Relaxed surfaces of InPb4Bi (Amm2)

Miller indices refer to the conventional cell with roughly a = 5.8 Å, b = 10.6 Å, c = 6.1 Å. A slab's termination, or an adsorbate's site, needn't be the most stable one. Unless it was free, the lattice is the bulk crystal's, which may come from another functional.

A (100) slab (6 Bi, 6 In and 24 Pb atoms), relaxed in r2SCAN with the first 18 atoms held:
36
Lattice="6.0508 0 0 0 10.4196 0 0 0 31.9055" pbc="T T F"
Bi 1.89 0 13.045
Pb 4.99 1.74 13.045
Pb 1.965 3.47 13.045
Bi 4.916 5.21 13.045
Pb 1.965 6.95 13.045
Pb 4.99 8.679 13.045
In 0.072 0 15.953
Pb 3.102 1.727 15.953
Pb 0.077 3.483 15.953
In 3.097 5.21 15.953
Pb 0.077 6.936 15.953
Pb 3.102 8.693 15.953
Bi 1.89 0 18.86
Pb 4.99 1.74 18.86
Pb 1.965 3.47 18.86
Bi 4.916 5.21 18.86
Pb 1.965 6.95 18.86
Pb 4.99 8.679 18.86
Bi 0.465 5.21 7.441
Pb 3.708 3.613 7.597
Pb 3.708 6.807 7.597
Pb 0.103 3.409 10.049
Pb 0.103 7.01 10.049
In 0.129 0 10.181
Pb 3.131 1.721 10.201
Pb 3.131 8.699 10.201
In 3.049 5.21 10.296
In 0.024 0 21.609
Pb 0.105 3.489 21.705
In 3.155 5.21 21.725
Pb 0.105 6.931 21.705
Pb 3.129 1.801 21.857
Pb 3.129 8.619 21.857
Pb 0.683 1.597 24.309
Pb 0.683 8.823 24.309
Bi 3.49 0 24.465

A (131) slab (5 Bi, 5 In and 20 Pb atoms), relaxed in r2SCAN with the first 6 atoms held:
30
Lattice="8.3921 0 0 -1.8482 8.1667 0 0 0 25.7022" pbc="T T F"
Bi 1.529 0.914 12.579
Pb 3.764 3.678 12.609
Pb 5.946 6.396 12.615
In 6.596 1.558 13.113
Pb 0.388 4.277 13.123
Pb 2.57 7.011 13.107
Bi 7.524 2.774 7.349
Pb 3.923 7.979 7.412
In 4.45 3.109 7.488
Pb 1.924 5.206 7.481
Pb 2.545 0.48 7.799
Pb 6.89 5.94 7.784
Bi 4.172 5.631 9.772
Pb 7.989 0.408 9.88
Pb 1.896 3.007 9.922
Pb 6.8 3.673 10.291
Pb 4.561 0.876 10.371
In 0.506 6.468 10.42
Pb -0.367 6.853 15.359
Pb 3.742 1.419 15.477
Pb 0.193 2.11 15.789
Bi 5.92 4.155 15.808
In 2.339 4.826 15.819
Pb 4.614 7.575 15.802
Bi 1.667 7.344 17.875
Pb 5.875 1.821 18.037
Pb 2.299 2.605 18.21
Pb -0.377 4.724 18.161
Pb 4.461 5.465 18.313
In -1.606 8.034 18.309

A (010) slab (3 Bi, 3 In and 12 Pb atoms), relaxed in r2SCAN:
18
Lattice="5.8152 0 0 0 6.0508 0 0 0 28.3602" pbc="T T F"
Pb 2.908 3.981 7.389
Pb 0 0.391 7.457
In 0 3.332 8.715
Bi 2.908 0.815 8.829
Pb 2.908 3.884 10.624
Pb 0 6.023 10.676
Pb 2.908 0.852 12.204
Pb 0 2.907 12.408
Bi 2.908 4.168 14.18
In 0 5.934 14.18
Pb 0 2.907 15.952
Pb 2.908 0.852 16.156
Pb 2.908 3.884 17.736
Pb 0 6.023 17.684
Bi 2.908 0.815 19.531
In 0 3.332 19.646
Pb 0 0.391 20.903
Pb 2.908 3.981 20.971

A (102) slab (5 Bi, 5 In and 20 Pb atoms), relaxed in r2SCAN with the first 6 atoms held:
30
Lattice="8.3733 0 0 1.8902 8.1571 0 0 0 25.5327" pbc="T T F"
In 2.212 1.758 12.598
Pb 8.42 4.486 12.602
Pb 6.271 7.19 12.602
Pb 7.074 1.19 12.935
Bi 4.888 3.885 12.869
Pb 2.757 6.623 12.935
In 0.099 0.079 7.263
Pb 6.355 2.931 7.44
Pb 4.29 5.529 7.44
Pb 9.1 4.951 7.502
Pb 6.877 7.747 7.502
Bi 2.612 2.076 7.738
Pb 8.455 2.356 9.852
In 6.353 5.049 9.918
Bi 8.917 7.087 9.93
Pb 4.204 7.705 9.852
Pb 4.928 1.691 10.135
Pb 2.76 4.419 10.135
In 8.357 6.642 15.246
Pb 4.316 1.23 15.28
Pb 2.172 3.927 15.28
Pb 6.994 3.348 15.643
Pb 4.84 6.057 15.643
Bi 0.57 0.453 15.804
Pb 6.34 0.784 17.921
In 4.265 3.389 17.901
Pb 2.195 5.999 17.921
Bi 7.243 5.756 18.018
Pb 2.931 0.112 18.114
Pb 0.771 2.83 18.114

A (011) slab (3 Bi, 3 In and 12 Pb atoms), relaxed in r2SCAN with the first 6 atoms held:
18
Lattice="5.8152 0 0 0 6.0245 0 0 0 28.5318" pbc="T T F"
Pb 2.908 5 12.462
Pb 0 2.921 12.571
Pb 2.908 1.985 14.21
In 0 5.936 14.316
Bi 2.908 5.023 15.888
Pb 0 2.921 16.069
Pb 2.908 1.857 7.546
Pb 0 5.932 7.642
In 0 2.868 8.975
Pb 2.908 4.878 8.984
Bi 2.908 1.98 10.724
Pb 0 5.92 10.872
Pb 2.908 1.905 17.639
Pb 0 5.914 17.633
Pb 2.908 4.823 19.464
In 0 2.893 19.574
Bi 2.908 1.754 20.862
Pb 0 5.951 20.872

A (031) slab (5 Bi, 5 In and 20 Pb atoms), relaxed in r2SCAN with the first 12 atoms held:
30
Lattice="5.8152 0 0 0 10.4651 0 0 0 27.4606" pbc="T T F"
Bi 2.908 3.548 11.154
Pb 2.908 6.974 11.194
Pb 2.908 10.458 11.187
Pb 0 3.356 13.254
Pb 0 6.855 13.272
In 0 10.342 13.261
Pb 2.908 1.726 14.206
Pb 2.908 5.211 14.2
Bi 2.908 8.765 14.166
Pb 0 1.607 16.284
In 0 5.095 16.273
Pb 0 8.574 16.267
In 0 0.064 7.42
Pb 0 3.486 7.523
Pb 0 7.162 7.6
Pb 2.908 1.828 8.202
Bi 2.908 8.874 8.181
Pb 2.908 5.297 8.294
Pb 0 1.817 10.321
In 0 5.234 10.294
Pb 0 8.741 10.387
Pb 2.908 6.553 17.286
Pb 2.908 10.096 17.269
Bi 2.908 3.021 17.493
Pb 0 6.623 19.229
Pb 0 3.007 19.36
In 0 10.101 19.355
Pb 2.908 4.982 20.114
Bi 2.908 8.642 20.082
Pb 2.908 1.478 20.319

A (001) slab (5 Bi, 5 In and 20 Pb atoms), relaxed in r2SCAN with the first 12 atoms held:
30
Lattice="5.8152 0 0 0 10.4196 0 0 0 27.7735" pbc="T T F"
In 0 0 11.462
Pb 0 3.483 11.467
Pb 0 6.936 11.467
Bi 2.908 0 13.281
Pb 2.908 3.47 13.355
Pb 2.908 6.95 13.355
Pb 0 1.727 14.493
In 0 5.21 14.488
Pb 0 8.693 14.493
Bi 2.908 5.21 16.306
Pb 2.908 1.74 16.381
Pb 2.908 8.679 16.381
Pb 2.908 3.516 7.378
Pb 2.908 6.904 7.378
Bi 2.908 0 7.662
In 0 5.21 8.28
Pb 0 1.787 8.466
Pb 0 8.632 8.466
Bi 2.908 5.21 10.095
Pb 2.908 1.805 10.335
Pb 2.908 8.615 10.335
In 0 0 17.393
Pb 0 3.456 17.355
Pb 0 6.964 17.355
Bi 2.908 0 19.334
Pb 2.908 3.493 19.364
Pb 2.908 6.926 19.364
Pb 0 1.714 20.135
Pb 0 8.706 20.135
In 0 5.21 20.194
